Relaxed crystal structures

Zn2SiO4 (R-3), relaxed in HSE06:
{"group": "R-3", "cell": {"a": 13.986, "c": 9.322}, "sites": [["Zn", "18f", 0.0154, 0.2088, 0.0842], ["Zn", "18f", 0.0216, 0.2138, 0.4183], ["Si", "18f", 0.2106, 0.1961, 0.2495], ["O", "18f", 0.1044, 0.2153, 0.2496], ["O", "18f", 0.3211, 0.318, 0.2512], ["O", "18f", 0.207, 0.1264, 0.3926], ["O", "18f", 0.2053, 0.1296, 0.1038]]}

Ba2HfO4 (I4/mmm), relaxed in HSE06:
{"group": "I4/mmm", "cell": {"a": 4.167, "c": 13.434}, "sites": [["Hf", "2a", 0, 0, 0], ["Ba", "4e", 0, 0, 0.3524], ["O", "4c", 0, 0.5, 0], ["O", "4e", 0, 0, 0.1564]]}

Na2WO4 (Fd-3m), relaxed in HSE06:
{"group": "Fd-3m", "origin": 2, "cell": {"a": 9.149}, "sites": [["W", "8a", 0.125, 0.125, 0.125], ["Na", "16d", 0.5, 0.5, 0.5], ["O", "32e", 0.2371, 0.2371, 0.2371]]}

Zn2GeO4 (R-3), relaxed in HSE06:
{"group": "R-3", "cell": {"a": 14.299, "c": 9.552}, "sites": [["Zn", "18f", 0.019, 0.2105, 0.0842], ["Zn", "18f", 0.0226, 0.214, 0.4171], ["Ge", "18f", 0.2128, 0.1952, 0.2501], ["O", "18f", 0.1004, 0.2141, 0.2497], ["O", "18f", 0.3269, 0.3245, 0.2512], ["O", "18f", 0.2091, 0.1238, 0.4016], ["O", "18f", 0.2078, 0.1259, 0.0967]]}

Zn2TiO4 (R-3), relaxed in HSE06:
{"group": "R-3", "cell": {"a": 14.461, "c": 9.671}, "sites": [["Zn", "18f", 0.0208, 0.2127, 0.0834], ["Zn", "18f", 0.0211, 0.2128, 0.4168], ["Ti", "18f", 0.2127, 0.1943, 0.2499], ["O", "18f", 0.0968, 0.2116, 0.2496], ["O", "18f", 0.328, 0.327, 0.2502], ["O", "18f", 0.21, 0.1234, 0.4065], ["O", "18f", 0.2101, 0.1243, 0.093]]}

Zn2TiO4 (R-3), relaxed in HSEsol:
{"group": "R-3", "cell": {"a": 14.325, "c": 9.578}, "sites": [["Zn", "18f", 0.0224, 0.2136, 0.0834], ["Zn", "18f", 0.0222, 0.2135, 0.4167], ["Ti", "18f", 0.2136, 0.1938, 0.25], ["O", "18f", 0.0972, 0.2112, 0.2498], ["O", "18f", 0.3286, 0.3276, 0.2503], ["O", "18f", 0.2109, 0.1227, 0.4073], ["O", "18f", 0.211, 0.1233, 0.0924]]}

Zn2TiO4 (P4122), relaxed in HSE06:
{"group": "P4_122", "cell": {"a": 6.004, "c": 8.401}, "sites": [["Zn", "4a", 0, 0.2443, 0], ["Ti", "4b", 0.5, 0.2386, 0], ["Zn", "4c", 0.2534, 0.2534, 0.375], ["O", "8d", 0.9735, 0.7337, 0.2492], ["O", "8d", 0.5156, 0.2663, 0.2317]]}

BeGa2O4 (R-3), relaxed in HSE06:
{"group": "R-3", "cell": {"a": 13.455, "c": 8.952}, "sites": [["Ga", "18f", 0.0151, 0.2092, 0.0831], ["Ga", "18f", 0.0249, 0.2176, 0.4195], ["Be", "18f", 0.2104, 0.1933, 0.2493], ["O", "18f", 0.1011, 0.2171, 0.2489], ["O", "18f", 0.325, 0.3217, 0.2499], ["O", "18f", 0.2088, 0.121, 0.402], ["O", "18f", 0.2035, 0.1254, 0.0962]]}

Li2MoO4 (R-3), relaxed in HSE06:
{"group": "R-3", "cell": {"a": 14.363, "c": 9.568}, "sites": [["Li", "18f", 0.0204, 0.2126, 0.0851], ["Li", "18f", 0.0175, 0.2108, 0.4141], ["Mo", "18f", 0.2129, 0.196, 0.2503], ["O", "18f", 0.0983, 0.2099, 0.2496], ["O", "18f", 0.3264, 0.325, 0.2513], ["O", "18f", 0.2113, 0.1267, 0.4024], ["O", "18f", 0.2125, 0.1267, 0.0985]]}

Zn2TiO4 (Pnma), relaxed in HSE06:
{"group": "Pnma", "cell": {"a": 11.021, "b": 6.657, "c": 5.282}, "sites": [["Zn", "8d", 0.3364, 0.0027, 0.3312], ["Ti", "4c", 0.088, 0.25, 0.3275], ["O", "4c", 0.1119, 0.25, 0.668], ["O", "4c", 0.4285, 0.25, 0.263], ["O", "8d", 0.1691, 0.0382, 0.1992]]}

Zn2HfO4 (R-3), relaxed in HSE06:
{"group": "R-3", "cell": {"a": 14.494, "c": 9.251}, "sites": [["Zn", "18f", 0.06, 0.2372, 0.078], ["Zn", "18f", 0.0297, 0.2085, 0.3936], ["Hf", "18f", 0.2615, 0.2136, 0.2511], ["O", "18f", 0.126, 0.2164, 0.2409], ["O", "18f", 0.3501, 0.3528, 0.3632], ["O", "18f", 0.2232, 0.1211, 0.4221], ["O", "18f", 0.2397, 0.0995, 0.0972]]}

Zn2SnO4 (R-3), relaxed in HSE06:
{"group": "R-3", "cell": {"a": 14.326, "c": 9.266}, "sites": [["Zn", "18f", 0.07, 0.2491, 0.0819], ["Zn", "18f", 0.0337, 0.2089, 0.3947], ["Sn", "18f", 0.2649, 0.213, 0.25], ["O", "18f", 0.1254, 0.2097, 0.2406], ["O", "18f", 0.3475, 0.3509, 0.367], ["O", "18f", 0.2325, 0.1201, 0.4257], ["O", "18f", 0.241, 0.0983, 0.0988]]}

Zn2TiO4 (I-42d), relaxed in HSE06:
{"group": "I-42d", "cell": {"a": 7.16, "c": 6.907}, "sites": [["Zn", "8d", 0.1333, 0.25, 0.125], ["Ti", "4b", 0, 0, 0.5], ["O", "16e", 0.2911, 0.475, 0.1467]]}

Zn2TiO4 (Imma), relaxed in HSE06:
{"group": "Imma", "cell": {"a": 5.959, "b": 5.902, "c": 8.623}, "sites": [["Zn", "4e", 0, 0.25, 0.1106], ["Zn", "4b", 0, 0, 0.5], ["Ti", "4d", 0.25, 0.25, 0.75], ["O", "8h", 0, 0.5275, 0.2469], ["O", "8i", 0.263, 0.25, 0.9737]]}
